Relaxed structures: Ti2PdN

Films of Ti2PdN with (11-20) faces were cut to different thicknesses. Each has the bulk's composition, and bare surfaces. Indices refer to the conventional cell of the ordered crystal (P63/mmc). The in-plane lattice was held at the bulk's, and all atoms relaxed.

Ti2PdN (P63/mmc), relaxed in PBEsol:
{"group": "P6_3/mmc", "cell": {"a": 2.942, "c": 13.228}, "sites": [["N", "2a", 0, 0, 0], ["Pd", "2c", "1/3", "2/3", 0.25], ["Ti", "4f", "1/3", "2/3", 0.588]]}

The (11-20) surface of Ti2PdN (P63/mmc), 4.4 Å film, relaxed in r2SCAN:
24
Lattice="13.2949 0 0 0 5.138 0 0 0 15.9421" pbc="T T F"
N 0 2.569 6.525
N 6.647 2.569 6.525
Pd 9.971 0.876 6.564
Ti 1.106 0.988 6.578
Ti 5.542 0.988 6.578
Ti 7.753 4.15 6.578
Ti 12.189 4.15 6.578
Pd 3.324 4.262 6.564
N 0 0 7.971
N 6.647 0 7.971
Pd 3.324 1.567 7.971
Ti 7.855 1.688 7.971
Ti 12.087 1.688 7.971
Ti 1.207 3.45 7.971
Ti 5.44 3.45 7.971
Pd 9.971 3.571 7.971
Pd 9.971 0.876 9.378
Ti 1.106 0.988 9.364
Ti 5.542 0.988 9.364
N 0 2.569 9.417
N 6.647 2.569 9.417
Ti 7.753 4.15 9.364
Ti 12.189 4.15 9.364
Pd 3.324 4.262 9.378

The (11-20) surface of Ti2PdN (P63/mmc), 4.4 Å film, relaxed in PBEsol:
24
Lattice="13.2272 0 0 0 5.0955 0 0 0 15.9421" pbc="T T F"
N 0 2.548 6.532
N 6.614 2.548 6.532
Pd 9.92 0.836 6.59
Ti 1.119 0.977 6.6
Ti 5.494 0.977 6.6
Ti 7.733 4.118 6.6
Ti 12.108 4.118 6.6
Pd 3.307 4.259 6.59
N 0 0 7.971
N 6.614 0 7.971
Pd 3.307 1.601 7.971
Ti 7.803 1.662 7.971
Ti 12.038 1.662 7.971
Ti 1.19 3.434 7.971
Ti 5.424 3.434 7.971
Pd 9.92 3.495 7.971
Ti 1.119 0.977 9.342
Ti 5.494 0.977 9.342
Ti 7.733 4.118 9.342
Ti 12.108 4.118 9.342
Pd 9.92 0.836 9.352
N 0 2.548 9.41
N 6.614 2.548 9.41
Pd 3.307 4.259 9.352

The (11-20) surface of Ti2PdN (P63/mmc), 5.9 Å film, relaxed in r2SCAN:
32
Lattice="13.2949 0 0 0 5.138 0 0 0 17.4131" pbc="T T F"
Ti 1.134 1.028 6.541
Ti 5.513 1.028 6.541
N 0 2.569 6.516
N 6.647 2.569 6.516
Ti 7.781 4.11 6.541
Ti 12.161 4.11 6.541
Pd 9.971 0.638 6.859
Pd 3.324 4.5 6.859
Pd 3.324 1.859 7.778
Pd 9.971 3.279 7.778
N 0 0 7.858
N 6.647 0 7.858
Ti 7.807 1.741 8.016
Ti 12.135 1.741 8.016
Ti 1.16 3.397 8.016
Ti 5.487 3.397 8.016
Ti 1.16 0.828 9.397
Ti 5.487 0.828 9.397
Ti 7.807 4.31 9.397
Ti 12.135 4.31 9.397
Pd 9.971 0.71 9.635
N 0 2.569 9.555
N 6.647 2.569 9.555
Pd 3.324 4.428 9.635
Pd 3.324 1.931 10.554
Pd 9.971 3.207 10.554
N 0 0 10.897
N 6.647 0 10.897
Ti 7.781 1.541 10.872
Ti 12.161 1.541 10.872
Ti 1.134 3.597 10.872
Ti 5.513 3.597 10.872

The (11-20) surface of Ti2PdN (P63/mmc), 5.9 Å film, relaxed in PBEsol:
32
Lattice="13.2272 0 0 0 5.0955 0 0 0 17.4131" pbc="T T F"
N 0 2.548 6.52
N 6.614 2.548 6.52
Ti 1.138 1.006 6.562
Ti 5.475 1.006 6.562
Ti 7.752 4.09 6.562
Ti 12.089 4.09 6.562
Pd 9.92 0.696 6.826
Pd 3.307 4.4 6.826
Pd 3.307 1.781 7.82
Pd 9.92 3.315 7.82
N 0 0 7.886
N 6.614 0 7.886
Ti 7.759 1.711 8.007
Ti 12.081 1.711 8.007
Ti 1.146 3.385 8.007
Ti 5.468 3.385 8.007
Ti 1.146 0.837 9.406
Ti 5.468 0.837 9.406
Ti 7.759 4.259 9.406
Ti 12.081 4.259 9.406
N 0 2.548 9.527
N 6.614 2.548 9.527
Pd 9.92 0.767 9.593
Pd 3.307 4.329 9.593
Pd 3.307 1.852 10.587
Pd 9.92 3.243 10.587
N 0 0 10.893
N 6.614 0 10.893
Ti 7.752 1.542 10.851
Ti 12.089 1.542 10.851
Ti 1.138 3.553 10.851
Ti 5.475 3.553 10.851

The (11-20) surface of Ti2PdN (P63/mmc), 7.4 Å film, relaxed in r2SCAN:
40
Lattice="13.2949 0 0 0 5.138 0 0 0 18.8842" pbc="T T F"
Ti 1.144 1.01 6.545
Ti 5.503 1.01 6.545
N 0 2.569 6.502
N 6.647 2.569 6.502
Ti 7.791 4.128 6.545
Ti 12.151 4.128 6.545
Pd 9.971 0.808 6.659
Pd 3.324 4.33 6.659
N 0 0 7.89
N 6.647 0 7.89
Pd 3.324 1.657 7.928
Ti 7.823 1.697 7.947
Ti 12.119 1.697 7.947
Ti 1.176 3.441 7.947
Ti 5.472 3.441 7.947
Pd 9.971 3.481 7.928
Ti 1.14 0.835 9.442
Ti 5.508 0.835 9.442
Pd 9.971 0.95 9.442
N 0 2.569 9.442
N 6.647 2.569 9.442
Pd 3.324 4.188 9.442
Ti 7.787 4.303 9.442
Ti 12.155 4.303 9.442
Ti 7.823 1.697 10.937
Ti 12.119 1.697 10.937
Ti 1.176 3.441 10.937
Ti 5.472 3.441 10.937
N 0 0 10.994
N 6.647 0 10.994
Pd 3.324 1.657 10.956
Pd 9.971 3.481 10.956
Pd 9.971 0.808 12.225
Pd 3.324 4.33 12.225
Ti 1.144 1.01 12.34
Ti 5.503 1.01 12.34
Ti 7.791 4.128 12.34
Ti 12.151 4.128 12.34
N 0 2.569 12.382
N 6.647 2.569 12.382

The (11-20) surface of Ti2PdN (P63/mmc), 7.4 Å film, relaxed in PBEsol:
40
Lattice="13.2272 0 0 0 5.0955 0 0 0 18.8842" pbc="T T F"
N 0 2.548 6.513
N 6.614 2.548 6.513
Ti 1.155 0.997 6.575
Ti 5.458 0.997 6.575
Ti 7.769 4.099 6.575
Ti 12.072 4.099 6.575
Pd 9.92 0.789 6.701
Pd 3.307 4.307 6.701
N 0 0 7.901
N 6.614 0 7.901
Ti 7.776 1.683 7.95
Ti 12.065 1.683 7.95
Ti 1.163 3.412 7.95
Ti 5.451 3.412 7.95
Pd 3.307 1.663 7.952
Pd 9.92 3.432 7.952
Ti 1.127 0.827 9.442
Ti 5.486 0.827 9.442
Pd 9.92 0.917 9.442
N 0 2.548 9.442
N 6.614 2.548 9.442
Pd 3.307 4.179 9.442
Ti 7.741 4.268 9.442
Ti 12.1 4.268 9.442
Pd 3.307 1.663 10.932
Ti 7.776 1.683 10.934
Ti 12.065 1.683 10.934
Ti 1.163 3.412 10.934
Ti 5.451 3.412 10.934
Pd 9.92 3.432 10.932
N 0 0 10.983
N 6.614 0 10.983
Pd 9.92 0.789 12.183
Pd 3.307 4.307 12.183
Ti 1.155 0.997 12.31
Ti 5.458 0.997 12.31
Ti 7.769 4.099 12.31
Ti 12.072 4.099 12.31
N 0 2.548 12.371
N 6.614 2.548 12.371
